Relaxed point defects in Zr2TiN3 (Immm)

Each is one defect in a periodic cell, named by the atoms that it adds and removes. Nearby atoms may have rearranged, and its site needn't be the most stable one. Unless it was free, the lattice is the bulk crystal's, which may come from another functional.

One interstitial He atom (HeN6Ti2Zr4), relaxed in r2SCAN with the lattice free:
13
Lattice="1.6251 -2.2526 -4.8882 -1.612 2.2515 -4.8837 3.2488 4.5119 -0.0042" pbc="T T T"
Zr 1.621 2.197 -8.202
N 3.261 2.133 -6.702
N 0.006 2.183 -6.559
Zr 3.273 4.47 -6.583
N 1.67 -0.023 -4.921
Ti -1.342 2.114 -4.92
Ti 1.338 2.132 -4.911
He 3.257 3.074 -4.924
N 1.588 4.475 -4.918
N -0.001 2.184 -3.273
Zr 3.263 4.47 -3.264
N 3.247 2.135 -3.144
Zr 1.617 2.198 -1.634
